Relaxed surfaces of FeAu (P4/mmm)

Miller indices refer to the conventional cell with roughly a = 2.7 Å, c = 3.9 Å. A slab's termination, or an adsorbate's site, needn't be the most stable one. Unless it was free, the lattice is the bulk crystal's, which may come from another functional.

A (101) slab (4 Au and 4 Fe atoms, net moment 12.2 μB), relaxed in RPBE with the first 4 atoms held:
8
Lattice="2.8298 0 0 0 4.8361 0 0 0 21.1044" pbc="T T F"
Au 1.415 0.762 9.405
Fe 0 3.18 9.405
Fe 0 1.524 11.7
Au 1.415 3.942 11.7
Au 1.415 2.361 7.019
Fe 0 4.678 7.273
Fe 0 0.027 13.832
Au 1.415 2.344 14.086

A (101) slab (4 Au and 4 Fe atoms, net moment 12.2 μB), relaxed in RPBE with the first 4 atoms held:
8
Lattice="2.8298 0 0 0 4.8361 0 0 0 21.1044" pbc="T T F"
Au 1.415 2.361 5.769
Fe 0 4.678 6.023
Au 1.415 0.762 8.155
Fe 0 3.18 8.155
Au 1.415 3.827 10.418
Fe 0 1.412 10.546
Fe 0 4.729 12.592
Au 1.415 2.231 12.861

A (101) slab with O added as an adsorbate (16 Au, 16 Fe and 1 O atoms, net moment 49.3 μB), relaxed in RPBE with the first 16 atoms held:
33
Lattice="5.6597 4.8361 0 -5.6597 4.8361 0 0 0 21.1044" pbc="T T F"
Au -1.415 2.361 5.769
Au 1.415 2.361 5.769
Au -1.415 7.197 5.769
Au 1.415 7.197 5.769
Fe -2.83 4.678 6.023
Fe 0 4.678 6.023
Fe 2.83 4.678 6.023
Fe 0 9.514 6.023
Fe -2.83 3.18 8.155
Fe 0 3.18 8.155
Fe 2.83 3.18 8.155
Au -4.245 5.598 8.155
Au -1.415 5.598 8.155
Au 1.415 5.598 8.155
Au 4.245 5.598 8.155
Fe 0 8.016 8.155
Au -4.245 3.823 10.441
Au -1.426 3.842 10.412
Au 1.415 3.815 10.394
Au 4.256 3.842 10.412
Fe 0.002 6.256 10.537
Fe 2.828 6.256 10.537
Fe 0.007 1.414 10.558
Fe -2.837 6.25 10.558
Fe -0.057 4.706 12.583
Fe 2.887 4.706 12.583
Fe -2.786 4.701 12.652
Fe -0.044 9.537 12.652
Au -1.408 2.227 12.826
Au -1.422 7.063 12.826
Au 1.415 2.418 12.916
Au 1.415 6.895 12.89
O -4.245 4.605 13.785

A (101) slab (16 Au and 16 Fe atoms, net moment 49.1 μB), relaxed in RPBE with the first 16 atoms held:
32
Lattice="5.6597 4.8361 0 -5.6597 4.8361 0 0 0 21.1044" pbc="T T F"
Au -1.415 2.361 5.769
Au 1.415 2.361 5.769
Au -1.415 7.197 5.769
Au 1.415 7.197 5.769
Fe -2.83 4.678 6.023
Fe 0 4.678 6.023
Fe 2.83 4.678 6.023
Fe 0 9.514 6.023
Fe -2.83 3.18 8.155
Fe 0 3.18 8.155
Fe 2.83 3.18 8.155
Au -4.245 5.598 8.155
Au -1.415 5.598 8.155
Au 1.415 5.598 8.155
Au 4.245 5.598 8.155
Fe 0 8.016 8.155
Au -4.245 3.824 10.423
Au -1.416 3.823 10.418
Au 1.415 3.821 10.417
Au 4.245 3.823 10.418
Fe -0.001 1.409 10.541
Fe -2.829 6.245 10.541
Fe 0.002 6.244 10.545
Fe 2.828 6.244 10.545
Fe -2.828 4.722 12.589
Fe 0.005 4.72 12.594
Fe 2.825 4.72 12.594
Fe -0.002 9.558 12.589
Au -1.415 2.222 12.86
Au 1.415 2.222 12.862
Au -1.415 7.058 12.86
Au 1.415 7.059 12.867
